Relaxed point defects in RbScO2 (P63/mmc)

Each is one defect in a periodic cell, named by the atoms that it adds and removes. Nearby atoms may have rearranged, and its site needn't be the most stable one. Unless it was free, the lattice is the bulk crystal's, which may come from another functional.

Sc in place of one O atom (O35Rb18Sc19, charge -1), loosely relaxed in r2SCAN:
72
Lattice="9.7481 0 0 4.874 8.4421 0 0 0 12.7859" pbc="T T T"
Sc 4.869 2.837 0.021
Sc 8.103 2.828 0.007
Sc 6.477 5.619 0.029
Sc 11.358 2.864 0.074
Sc 8.144 8.431 0.094
Sc 14.569 8.428 0.082
O 11.347 6.583 1.048
O 4.872 0.936 1.105
O 8.09 0.937 1.094
O 1.61 0.955 1.108
O 3.225 3.791 1.115
O 6.488 3.756 1.095
O 9.732 3.787 1.096
O 4.828 6.57 1.115
O 8.127 6.575 1.106
Rb 12.942 7.502 3.142
Rb 3.236 1.899 3.191
Rb 6.488 1.897 3.169
Rb 9.732 1.907 3.193
Rb 4.872 4.702 3.16
Rb 8.107 4.71 3.18
Rb 11.35 4.738 3.158
Rb 6.484 7.531 3.201
Rb 9.747 7.513 3.17
O 4.911 0.974 5.233
O 3.284 3.826 5.2
O 4.849 6.51 5.215
O 8.057 0.988 5.252
O 6.497 3.762 5.267
O 9.705 3.791 5.265
O 8.115 6.55 5.263
O 11.345 6.603 5.251
O 1.614 0.935 5.417
Sc 14.397 8.354 6.128
Sc 11.377 3.034 6.19
Sc 8.256 8.402 6.229
Sc 8.042 2.873 6.337
Sc 12.983 5.639 6.345
Sc 6.458 0.01 6.358
Sc 4.866 2.843 6.362
Sc 6.474 5.597 6.358
Sc 9.732 5.668 6.361
O 6.491 1.897 7.447
O 3.293 1.981 7.409
O 4.848 4.704 7.446
O 8.101 4.696 7.431
O 11.359 4.758 7.392
O 12.937 7.485 7.39
O 6.419 7.368 7.465
O 9.772 7.503 7.452
Sc 1.571 0.882 7.73
Rb 4.859 0.957 9.549
Rb 3.21 3.75 9.549
Rb 8.075 0.923 9.587
Rb 6.47 3.769 9.586
Rb 9.715 3.761 9.591
Rb 4.832 6.58 9.576
Rb 8.106 6.562 9.559
Rb 11.353 6.571 9.568
Rb 1.729 0.847 10.246
O 6.473 1.896 11.727
O 4.849 4.694 11.728
O 8.092 4.694 11.735
O 11.355 4.697 11.718
O 9.712 7.525 11.71
O 12.983 7.511 11.723
O 3.277 1.945 11.827
O 9.706 1.897 11.794
O 6.457 7.432 11.839
Sc 6.476 0.014 12.771
Sc 9.728 5.638 12.773
Sc 12.976 5.636 12.783

Sc in place of one O atom (O35Rb18Sc19, charge -3), loosely relaxed in r2SCAN:
72
Lattice="9.7481 0 0 4.874 8.4421 0 0 0 12.7859" pbc="T T T"
Sc 4.857 2.815 0.036
Sc 8.099 2.809 0.029
Sc 9.72 5.622 0.009
Sc 12.972 5.621 0.012
Sc 11.344 8.44 0.007
Sc 11.351 2.836 0.069
Sc 6.47 5.588 0.056
Sc 8.133 8.411 0.116
Sc 14.565 8.41 0.106
O 1.608 0.946 1.14
O 4.873 0.924 1.131
O 8.083 0.926 1.121
O 6.483 3.731 1.122
O 3.226 3.771 1.125
O 9.731 3.771 1.116
O 4.814 6.551 1.149
O 8.136 6.554 1.139
O 11.346 6.574 1.073
Rb 3.255 1.897 3.204
Rb 6.492 1.889 3.205
Rb 9.731 1.907 3.206
Rb 4.895 4.698 3.174
Rb 8.107 4.709 3.192
Rb 11.364 4.742 3.151
Rb 6.485 7.536 3.215
Rb 9.75 7.517 3.2
Rb 12.953 7.513 3.181
O 3.325 3.837 5.188
O 9.692 3.825 5.241
O 4.839 6.522 5.206
O 4.912 0.962 5.261
O 8.088 0.977 5.282
O 6.515 3.773 5.271
O 8.118 6.563 5.261
O 11.351 6.604 5.27
O 1.606 0.986 5.42
Sc 11.378 3.077 6.132
Sc 14.469 8.342 6.208
Sc 8.219 8.411 6.267
Sc 6.476 0.017 6.387
Sc 4.897 2.868 6.366
Sc 8.064 2.869 6.352
Sc 6.486 5.646 6.378
Sc 9.728 5.683 6.369
Sc 12.992 5.653 6.352
O 3.313 2 7.397
O 11.355 4.746 7.407
O 6.439 7.465 7.437
O 12.944 7.479 7.431
O 6.494 1.906 7.46
O 4.853 4.721 7.461
O 8.106 4.702 7.462
O 9.754 7.512 7.473
Sc 1.555 1.1 7.795
Rb 8.08 6.555 9.55
Rb 8.051 0.92 9.625
Rb 4.808 0.961 9.577
Rb 3.185 3.753 9.571
Rb 6.456 3.764 9.6
Rb 9.713 3.779 9.623
Rb 4.821 6.574 9.571
Rb 11.334 6.559 9.586
Rb 1.692 0.731 10.265
O 6.461 1.877 11.736
O 4.846 4.677 11.738
O 8.08 4.678 11.749
O 11.347 4.683 11.733
O 9.702 7.506 11.72
O 12.977 7.493 11.734
O 3.267 1.914 11.821
O 9.691 1.881 11.802
O 6.447 7.395 11.899

Sc in place of one O atom (O35Rb18Sc19, charge +2, atomic moments summing to 0.9 μB), loosely relaxed in r2SCAN:
72
Lattice="9.7481 0 0 4.874 8.4421 0 0 0 12.7859" pbc="T T T"
Sc 4.873 2.835 0.015
Sc 8.099 2.83 0.005
Sc 6.481 5.62 0.014
Sc 11.36 2.868 0.083
Sc 8.149 8.429 0.097
Sc 14.57 8.429 0.083
O 11.351 6.579 1.041
O 1.61 0.947 1.109
O 4.871 0.936 1.099
O 8.095 0.939 1.091
O 3.227 3.784 1.101
O 6.489 3.758 1.085
O 9.735 3.778 1.091
O 4.837 6.57 1.099
O 8.125 6.571 1.097
Rb 3.232 1.889 3.146
Rb 6.481 1.889 3.145
Rb 9.727 1.886 3.148
Rb 4.863 4.695 3.142
Rb 8.101 4.697 3.143
Rb 11.349 4.738 3.109
Rb 6.476 7.507 3.145
Rb 9.754 7.498 3.117
Rb 12.941 7.498 3.106
O 3.261 3.793 5.248
O 4.831 6.535 5.243
O 4.891 0.968 5.26
O 8.081 0.973 5.279
O 6.476 3.76 5.3
O 9.693 3.77 5.278
O 8.103 6.535 5.262
O 11.339 6.586 5.296
O 1.607 0.943 5.496
Sc 11.355 3.074 6.139
Sc 8.301 8.342 6.134
Sc 14.389 8.323 6.138
Sc 8.009 2.882 6.334
Sc 6.469 0.006 6.369
Sc 4.883 2.859 6.377
Sc 6.465 5.6 6.38
Sc 12.965 5.643 6.36
Sc 9.726 5.65 6.367
O 6.484 1.902 7.417
O 4.847 4.705 7.414
O 8.09 4.691 7.416
O 11.345 4.725 7.386
O 9.726 7.516 7.405
O 12.956 7.508 7.386
O 3.292 1.994 7.5
O 6.404 7.405 7.49
Sc 1.686 0.906 7.69
Rb 8.099 0.945 9.623
Rb 4.874 0.956 9.614
Rb 3.224 3.786 9.619
Rb 6.475 3.769 9.618
Rb 9.732 3.773 9.622
Rb 4.834 6.576 9.62
Rb 8.106 6.563 9.609
Rb 11.348 6.584 9.601
Rb 1.669 0.919 10.247
O 6.482 1.893 11.723
O 4.86 4.698 11.727
O 8.101 4.698 11.721
O 11.355 4.691 11.716
O 9.713 7.525 11.71
O 12.988 7.521 11.718
O 3.274 1.919 11.809
O 9.713 1.896 11.789
O 6.473 7.464 11.808
Sc 6.482 0.012 12.771
Sc 9.731 5.638 12.769
Sc 12.98 5.638 12.776

Sc in place of one O atom (O35Rb18Sc19, charge +4, atomic moments summing to 0.5 μB), loosely relaxed in r2SCAN:
72
Lattice="9.7481 0 0 4.874 8.4421 0 0 0 12.7859" pbc="T T T"
Sc 9.749 5.647 0.034
Sc 8.143 8.429 0.033
Sc 11.356 8.429 0.032
Sc 4.876 2.813 0.052
Sc 3.252 5.625 0.052
Sc 6.499 5.625 0.053
O 1.665 0.916 1.037
O 8.086 0.914 1.038
O 9.751 3.793 1.038
O 4.875 0.934 1.115
O 3.233 3.739 1.119
O 6.518 3.739 1.119
O 4.876 6.585 1.119
O 8.126 6.565 1.117
O 11.373 6.565 1.116
Rb 9.747 1.873 2.487
Rb 3.261 1.864 3.167
Rb 6.485 1.864 3.167
Rb 4.874 4.687 3.181
Rb 8.125 4.701 3.166
Rb 11.372 4.702 3.166
Rb 6.511 7.495 3.167
Rb 9.748 7.501 3.199
Rb 12.984 7.494 3.167
Sc 9.747 1.871 4.999
O 4.876 0.923 5.421
O 3.248 3.748 5.399
O 6.503 3.747 5.398
O 4.875 6.568 5.398
O 8.137 6.571 5.422
O 11.363 6.57 5.42
O 1.589 0.961 5.468
O 8.16 0.957 5.462
O 9.752 3.704 5.469
Sc 4.876 2.807 6.454
Sc 6.506 5.629 6.457
Sc 12.994 5.628 6.454
Sc 9.751 5.699 6.476
Sc 8.188 8.404 6.476
Sc 11.314 8.404 6.474
Sc 1.911 2.976 6.626
Sc 7.841 2.977 6.628
Sc 4.876 8.111 6.628
O 3.278 1.875 7.547
O 6.475 1.876 7.548
O 4.877 4.689 7.469
O 8.109 4.71 7.548
O 11.389 4.711 7.548
O 6.511 7.477 7.548
O 9.751 7.503 7.518
O 12.988 7.478 7.548
Rb 1.645 0.928 9.73
Rb 4.878 0.932 9.705
Rb 8.111 0.928 9.73
Rb 3.29 3.773 9.723
Rb 6.465 3.773 9.724
Rb 9.752 3.771 9.731
Rb 4.877 6.524 9.726
Rb 8.132 6.568 9.706
Rb 11.372 6.568 9.705
O 3.265 1.884 11.732
O 6.487 1.885 11.733
O 9.75 1.874 11.72
O 8.109 4.694 11.734
O 11.391 4.695 11.733
O 6.497 7.485 11.734
O 13.002 7.485 11.734
O 4.876 4.688 11.794
O 9.75 7.502 11.754
Sc 1.677 2.841 12.728
Sc 8.075 2.84 12.727
Sc 4.875 8.383 12.727

Sc in place of one Rb atom (O36Rb17Sc19, charge +2), loosely relaxed in r2SCAN:
72
Lattice="9.7481 0 0 4.874 8.4421 0 0 0 12.7859" pbc="T T T"
Sc 4.879 2.825 0.036
Sc 3.267 5.622 0.034
Sc 6.485 5.62 0.037
Sc 9.75 5.683 0.021
Sc 8.168 8.412 0.024
Sc 11.325 8.408 0.017
O 3.246 3.748 1.048
O 4.877 0.915 1.073
O 6.51 3.747 1.052
O 4.877 6.573 1.055
O 8.141 6.572 1.075
O 11.359 6.574 1.074
O 1.442 1.044 1.296
O 8.333 1.053 1.307
O 9.754 3.529 1.301
Sc 9.765 1.877 2.317
Rb 4.873 4.685 3.216
Rb 9.746 7.502 3.242
Rb 3.269 1.892 3.269
Rb 6.479 1.89 3.27
Rb 8.099 4.695 3.275
Rb 11.395 4.697 3.271
Rb 6.493 7.478 3.274
Rb 13 7.48 3.271
O 1.596 0.954 5.236
O 9.745 3.737 5.248
O 4.869 0.938 5.331
O 8.133 0.948 5.25
O 3.259 3.76 5.329
O 6.481 3.761 5.327
O 4.87 6.549 5.327
O 8.122 6.568 5.329
O 11.368 6.568 5.332
Sc 9.746 0.016 6.339
Sc 8.13 2.809 6.345
Sc 11.354 2.805 6.343
Sc 3.248 0 6.394
Sc 6.501 0.006 6.387
Sc 4.871 2.818 6.406
Sc 6.494 5.629 6.407
Sc 9.744 5.625 6.394
Sc 12.994 5.63 6.407
O 9.744 1.875 7.43
O 3.231 1.871 7.458
O 6.509 1.873 7.463
O 4.871 4.691 7.496
O 8.131 4.681 7.462
O 11.357 4.683 7.46
O 6.492 7.522 7.459
O 9.741 7.508 7.473
O 12.995 7.521 7.462
Rb 1.622 0.944 9.535
Rb 8.129 0.945 9.539
Rb 9.748 3.749 9.538
Rb 4.873 0.951 9.565
Rb 3.244 3.749 9.551
Rb 6.504 3.751 9.555
Rb 4.875 6.573 9.554
Rb 8.117 6.564 9.565
Rb 11.379 6.563 9.564
O 4.876 4.686 11.736
O 3.219 1.839 11.774
O 6.537 1.838 11.777
O 9.75 1.873 11.752
O 8.174 4.678 11.778
O 11.329 4.676 11.776
O 6.517 7.549 11.771
O 9.751 7.505 11.765
O 12.986 7.551 11.773
Sc 1.684 2.843 12.698
Sc 8.073 2.843 12.697
Sc 4.878 8.373 12.694

Sc in place of one Rb atom (O36Rb17Sc19, charge +1, atomic moments summing to 0.6 μB), loosely relaxed in r2SCAN:
72
Lattice="9.7481 0 0 4.874 8.4421 0 0 0 12.7859" pbc="T T T"
Sc 4.875 2.824 0.031
Sc 3.26 5.619 0.032
Sc 6.491 5.619 0.033
Sc 9.748 5.669 0.029
Sc 8.159 8.42 0.031
Sc 11.336 8.42 0.03
O 3.233 3.74 1.04
O 6.516 3.741 1.04
O 4.875 6.583 1.038
O 4.875 0.931 1.082
O 1.533 0.992 1.139
O 8.218 0.992 1.141
O 9.75 3.639 1.139
O 8.131 6.569 1.082
O 11.367 6.568 1.082
Sc 9.748 1.873 2.014
Rb 4.873 4.691 3.24
Rb 3.213 1.879 3.306
Rb 6.533 1.88 3.306
Rb 8.14 4.658 3.308
Rb 11.355 4.659 3.305
Rb 6.479 7.533 3.31
Rb 9.747 7.505 3.276
Rb 13.016 7.532 3.306
O 3.255 3.756 5.336
O 6.491 3.755 5.337
O 4.873 6.56 5.339
O 1.658 0.917 5.396
O 4.873 0.933 5.354
O 8.085 0.917 5.398
O 9.746 3.794 5.395
O 8.126 6.568 5.351
O 11.367 6.57 5.353
Sc 3.251 0 6.434
Sc 6.495 0 6.435
Sc 9.746 0.017 6.375
Sc 4.873 2.811 6.419
Sc 8.135 2.807 6.373
Sc 11.358 2.807 6.371
Sc 6.501 5.629 6.42
Sc 9.748 5.63 6.433
Sc 12.992 5.63 6.419
O 3.259 1.886 7.5
O 6.486 1.887 7.501
O 9.747 1.878 7.471
O 4.873 4.69 7.491
O 8.108 4.696 7.5
O 11.385 4.696 7.5
O 6.495 7.49 7.5
O 9.745 7.503 7.527
O 12.998 7.489 7.501
Rb 1.629 0.938 9.514
Rb 8.122 0.938 9.514
Rb 3.259 3.759 9.534
Rb 6.493 3.759 9.535
Rb 9.75 3.756 9.514
Rb 4.876 6.56 9.534
Rb 4.876 0.94 9.58
Rb 8.123 6.568 9.58
Rb 11.376 6.569 9.58
O 3.247 1.847 11.732
O 6.503 1.847 11.733
O 9.749 1.873 11.695
O 4.875 4.689 11.74
O 8.15 4.701 11.73
O 11.348 4.7 11.731
O 6.522 7.519 11.733
O 12.976 7.519 11.734
O 9.75 7.503 11.773
Sc 1.709 2.861 12.618
Sc 8.042 2.862 12.617
Sc 4.875 8.344 12.617

One Rb vacancy (O76Rb37Sc38, charge -1), relaxed in r2SCAN:
151
Lattice="-11.3727 -8.4421 0 1.6247 -14.0701 0 -3.2494 -5.628 12.7859" pbc="T T T"
Sc -9.749 -22.494 0.014
Sc -8.139 -19.707 0.016
Sc -6.507 -16.889 0.004
Sc -3.25 -16.883 0.006
Sc -8.126 -14.07 0.007
Sc -4.874 -14.071 0.007
Sc -6.5 -11.253 0.006
Sc -3.242 -11.26 0.002
Sc 0.015 -11.266 0.016
Sc -9.75 -11.247 0.001
Sc -4.873 -8.441 0.004
Sc -1.617 -8.448 0.002
Sc -6.506 -5.63 0.003
Sc -3.249 -5.628 0.007
Sc 0.001 -5.628 0.004
Sc -1.624 -2.806 0.001
O -9.749 -18.749 1.02
O -0.011 -13.139 1.019
O -9.738 -7.51 1.019
O -6.501 -18.761 1.067
O -8.127 -15.953 1.074
O -4.872 -15.945 1.078
O -1.619 -15.941 1.072
O -9.75 -13.133 1.076
O -6.5 -13.131 1.08
O -3.242 -13.13 1.073
O -11.373 -10.315 1.065
O -8.13 -10.31 1.072
O -4.876 -10.315 1.076
O -1.623 -10.32 1.067
O -6.507 -7.501 1.072
O -3.251 -7.505 1.076
O 0.002 -7.512 1.072
O -4.873 -4.688 1.076
O -1.623 -4.692 1.075
Rb -6.642 -20.638 3.197
Rb -8.197 -17.944 3.197
Rb -4.898 -17.834 3.197
Rb -9.75 -15.031 3.197
Rb -6.514 -15.029 3.196
Rb -3.227 -14.997 3.196
Rb 0.07 -14.883 3.196
Rb -11.371 -12.167 3.195
Rb -8.135 -12.168 3.197
Rb -4.847 -12.195 3.197
Rb -1.482 -12.196 3.197
Rb 0.073 -9.502 3.197
Rb -6.518 -9.366 3.197
Rb -3.226 -9.394 3.197
Rb -9.817 -9.255 3.196
Rb -4.9 -6.565 3.197
Rb -1.613 -6.589 3.196
Rb -3.235 -3.73 3.197
O -6.502 -18.76 5.326
O -3.25 -18.757 5.317
O -11.37 -15.954 5.32
O -8.125 -15.953 5.32
O -4.871 -15.944 5.316
O -1.618 -15.939 5.32
O -9.748 -13.134 5.316
O -6.497 -13.13 5.314
O -3.241 -13.128 5.321
O -11.371 -10.315 5.326
O -8.128 -10.311 5.322
O -4.875 -10.314 5.317
O -1.622 -10.318 5.327
O -6.507 -7.502 5.321
O -3.252 -7.504 5.318
O -1.622 -4.69 5.316
O -11.382 -21.579 5.374
O -8.112 -21.58 5.374
O -9.748 -18.748 5.373
Sc -11.371 -25.317 6.39
Sc -9.747 -22.494 6.378
Sc -11.357 -19.706 6.378
Sc -8.139 -19.708 6.378
Sc -4.883 -19.7 6.39
Sc -9.748 -16.892 6.404
Sc -6.504 -16.889 6.39
Sc -3.249 -16.882 6.387
Sc -11.372 -14.07 6.387
Sc -8.123 -14.071 6.386
Sc -4.871 -14.07 6.387
Sc -1.617 -14.065 6.405
Sc -6.498 -11.253 6.388
Sc -3.241 -11.257 6.392
Sc -9.749 -11.248 6.391
Sc -8.129 -8.438 6.405
Sc -4.875 -8.44 6.389
Sc -1.618 -8.446 6.391
Sc -3.25 -5.626 6.385
O -11.374 -23.46 7.478
O -9.747 -20.636 7.481
O -6.489 -20.632 7.479
O -11.381 -17.815 7.479
O -8.115 -17.815 7.478
O -4.871 -17.82 7.462
O -1.626 -17.823 7.461
O -9.746 -15.001 7.467
O -6.498 -15.005 7.46
O -3.255 -15.011 7.467
O -11.373 -12.197 7.463
O -8.12 -12.195 7.461
O -4.876 -12.195 7.462
O -1.635 -12.189 7.479
O -9.745 -9.391 7.479
O -6.492 -9.384 7.469
O -3.252 -9.377 7.464
O -4.873 -6.564 7.462
O -1.625 -6.563 7.461
Rb -9.749 -24.387 9.59
Rb -11.372 -21.571 9.589
Rb -8.127 -21.574 9.592
Rb -12.996 -18.756 9.589
Rb -9.748 -18.76 9.593
Rb -6.502 -18.762 9.586
Rb -3.251 -18.76 9.586
Rb -11.371 -15.943 9.589
Rb -8.121 -15.945 9.593
Rb -4.875 -15.948 9.589
Rb -1.627 -15.948 9.592
Rb -12.998 -13.129 9.585
Rb -9.745 -13.13 9.585
Rb -6.497 -13.132 9.589
Rb -3.251 -13.13 9.589
Rb -8.123 -10.32 9.594
Rb -4.872 -10.317 9.59
Rb -6.499 -7.506 9.59
Rb -3.249 -7.502 9.588
O -11.365 -23.442 11.702
O -8.121 -23.448 11.717
O -12.997 -20.629 11.712
O -9.749 -20.633 11.72
O -6.507 -20.64 11.712
O -11.37 -17.822 11.719
O -8.127 -17.823 11.719
O -4.885 -17.819 11.7
O -1.625 -17.822 11.698
O -12.996 -15.017 11.698
O -9.742 -15.011 11.711
O -6.5 -15.006 11.715
O -3.258 -15.002 11.701
O -11.363 -12.189 11.7
O -8.121 -12.194 11.716
O -4.874 -12.193 11.716
O -6.5 -9.382 11.717
O -3.25 -9.383 11.714
O -4.876 -6.576 11.699
Sc -12.998 -22.52 12.776
Sc -4.868 -19.695 12.775
Sc -11.379 -14.064 12.774
